Relaxed surfaces of PdPtF6 (R-3)

Miller indices refer to the conventional cell with roughly a = 5.0 Å, c = 14.3 Å. A slab's termination, or an adsorbate's site, needn't be the most stable one. Unless it was free, the lattice is the bulk crystal's, which may come from another functional.

A (01-12) slab (18 F, 3 Pd and 3 Pt atoms, net moment 6 μB), relaxed in r2SCAN:
24
Lattice="5.0355 0 0 0 5.5842 0 0 0 25.2105" pbc="T T F"
F 0.892 0.242 7.206
F 4.294 2.192 8.262
F 3.529 5.108 8.25
Pt 0.05 0.514 8.885
Pd 2.581 3.323 8.922
F 1.612 1.504 9.509
F 0.825 4.414 9.493
F 4.201 0.791 10.637
F 3.386 3.558 10.885
F 0.945 2.887 11.963
F 1.765 5.525 11.997
Pd 0 1.044 12.605
Pt 2.518 3.836 12.605
F 3.27 2.146 13.214
F 4.091 4.784 13.247
F 1.649 4.113 14.325
F 0.834 1.296 14.573
F 3.423 0.584 15.701
F 4.211 3.257 15.717
Pt 4.986 1.573 16.326
Pd 2.454 4.349 16.289
F 0.741 5.479 16.948
F 1.506 2.564 16.96
F 4.143 1.845 18.005

A (0001) slab (36 F, 6 Pd and 6 Pt atoms, net moment 8 μB), relaxed in r2SCAN:
48
Lattice="5.0355 0 0 0 8.7217 0 0 0 28.5834" pbc="T T F"
F 3.134 0.399 7.933
F 4.019 6.409 8.241
Pd 4.868 8.267 8.216
F 0.762 1.345 8.311
F 3.08 2.912 8.294
F 1.033 4.492 8.499
F 1.395 7.114 8.608
Pt 2.419 1.524 9.391
Pt 0.285 5.805 9.627
F 4.062 1.558 10.431
F 1.757 0.068 10.592
F 4.251 4.51 10.584
F 1.736 2.755 10.711
F 4.455 7.195 10.784
F 1.691 5.526 10.915
Pd 4.986 2.917 11.881
Pd 2.593 7.26 11.912
F 3.482 0.081 13.12
F 0.792 1.359 13.142
F 3.24 2.977 13.129
F 0.899 4.354 13.205
F 3.379 5.707 13.179
F 0.822 7.343 13.183
Pt 0 0 14.292
Pt 2.518 4.361 14.292
F 4.214 1.379 15.4
F 1.656 3.015 15.404
F 4.136 4.367 15.378
F 4.244 7.362 15.441
F 1.795 5.744 15.454
F 1.554 8.64 15.464
Pd 2.442 1.462 16.671
Pd 0.049 5.805 16.702
F 3.345 3.195 17.668
F 0.581 1.527 17.799
F 3.299 5.967 17.873
F 0.785 4.211 17.999
F 3.278 8.654 17.991
F 0.973 7.164 18.152
Pt 4.75 2.917 18.957
Pt 2.617 7.198 19.192
F 3.641 1.607 19.976
F 4.002 4.229 20.084
F 1.016 2.313 20.343
F 1.956 5.809 20.289
F 4.274 7.377 20.272
Pd 0.167 0.455 20.367
F 1.902 8.323 20.651

A (10-11) slab (36 F, 6 Pd and 6 Pt atoms, net moment 8 μB), relaxed in r2SCAN:
48
Lattice="5.0355 0 0 0 9.9689 0 0 0 26.7938" pbc="T T F"
F 4.409 3.869 7.638
F 1.342 9.073 7.56
F 2.615 6.612 7.881
F 3.893 8.781 8.209
Pd 5.029 0.387 8.323
F 1.221 1.932 8.252
Pt 2.257 8.073 9.011
F 1.497 4.574 9.149
F 3.797 1.725 9.325
Pt 0.153 3.276 9.251
F 0.594 7.29 9.57
F 4.128 4.544 10.239
F 1.8 9.633 10.186
F 3.101 7.217 10.537
F 0.913 2.544 10.947
Pd 2.588 1.29 11.314
Pd 4.937 6.244 11.287
F 4.305 0.038 11.698
F 1.718 5.165 11.797
F 3.381 2.953 12.413
F 0.777 7.875 12.445
F 1.59 0.51 13.098
F 4.088 5.508 13.108
Pt 2.518 4.4 13.397
Pt 0 9.384 13.397
F 0.948 3.291 13.686
F 3.446 8.289 13.696
F 4.258 0.925 14.349
F 1.655 5.847 14.381
F 3.318 3.635 14.997
F 0.73 8.762 15.095
Pd 0.099 2.556 15.507
Pd 2.448 7.51 15.48
F 4.123 6.255 15.847
F 1.935 1.583 16.257
F 0.908 4.256 16.554
F 3.236 9.136 16.607
F 4.441 1.509 17.224
Pt 4.882 5.523 17.543
F 1.238 7.075 17.468
F 3.539 4.226 17.645
Pt 2.778 0.727 17.782
F 3.814 6.868 18.542
Pd 0.007 8.412 18.471
F 1.143 0.019 18.585
F 2.42 2.187 18.913
F 0.627 4.931 19.156
F 3.693 9.695 19.234

A (11-26) slab (36 F, 6 Pd and 6 Pt atoms, net moment 12 μB), relaxed in r2SCAN:
48
Lattice="7.5193 0 0 -3.3721 8.0434 0 0 0 26.7597" pbc="T T F"
F 1.696 5.487 7.191
F 0.551 3.556 8.72
F -0.518 5.999 8.703
F 1.403 0.363 8.948
Pt 1.272 5.28 9.024
Pd 5.042 5.393 9.162
F 3.081 4.571 9.295
F 2.003 7.11 9.317
F 6.893 1.228 10.541
F 5.612 3.878 10.551
F 4.52 6.718 10.705
Pd 4.931 0.444 10.843
Pt 1.145 0.459 10.831
F 1.92 2.233 10.98
F 0.824 5.117 10.96
F -0.449 7.743 11.107
F 4.528 2.031 12.233
F 3.53 4.576 12.183
F 2.303 7.196 12.373
Pd 1.537 3.781 12.471
Pt 5.294 3.811 12.482
F 0.829 0.457 12.78
F -0.47 3.035 12.796
F -1.474 5.584 12.764
F 2.271 2.419 13.979
F 1.202 5.336 13.996
F 0.198 7.884 13.963
Pd -1.809 7.138 14.289
Pt 1.954 7.108 14.278
F 4.944 3.724 14.387
F 6.092 0.845 14.527
F 3.717 6.344 14.577
F 0.177 3.176 15.653
F 1.181 0.643 15.78
F -1.096 5.802 15.8
Pt 1.955 2.417 15.928
Pd 5.688 2.432 15.917
F 2.727 4.201 16.055
F 3.726 1.648 16.219
F 1.636 7.041 16.208
F 5.244 3.809 17.443
F 4.166 6.349 17.465
Pd 2.206 5.527 17.598
Pt -1.544 5.639 17.736
F 1.697 2.513 17.812
F -0.823 7.363 18.04
F 0.247 4.921 18.057
F -1.968 5.433 19.568

A (2-1-16) slab (36 F, 6 Pd and 6 Pt atoms, net moment 12 μB), relaxed in r2SCAN:
48
Lattice="7.5193 0 0 -3.3721 8.0434 0 0 0 25.7248" pbc="T T F"
F 4.06 3.143 7.232
F 5.206 0.666 7.283
F 2.69 1.115 8.325
Pt 4.485 1.87 8.563
Pd 0.712 1.817 8.657
F 6.287 2.622 8.763
F -3.29 7.874 8.834
F -2.123 5.473 8.99
F 3.716 3.109 9.91
F 4.918 0.547 9.993
F 2.804 5.849 9.976
Pd 0.83 6.64 10.325
Pt 4.582 6.605 10.276
F 0.154 4.596 10.535
F -1.174 7.39 10.565
F 1.182 2.079 10.7
F 3.754 7.812 11.617
F 6.174 2.537 11.698
F 4.924 5.315 11.681
Pt 0.413 3.316 11.992
Pd 4.17 3.312 11.991
F 3.434 1.288 12.314
F 2.171 4.098 12.282
F 1.131 6.81 12.441
F -0.356 4.549 13.284
F 0.713 2.026 13.411
F -1.396 7.26 13.443
Pd 7.496 0.002 13.733
Pt 0.362 8.042 13.733
F 5.492 0.778 14.026
F 3.37 6.043 14.043
F 4.54 3.546 14.108
F 2.965 1.235 15.025
F 1.949 3.968 15.16
F 0.621 6.762 15.189
Pd -0.055 4.718 15.4
Pt 3.712 4.753 15.449
F -0.771 2.767 15.732
F -2.029 5.509 15.749
F 0.432 0.206 15.815
F 2.898 5.885 16.735
F 4.065 3.484 16.891
F 5.379 0.692 16.962
Pd 3.435 1.498 17.068
Pt -0.338 1.445 17.162
F 1.457 2.2 17.4
F -1.059 2.649 18.441
F 0.087 0.171 18.492
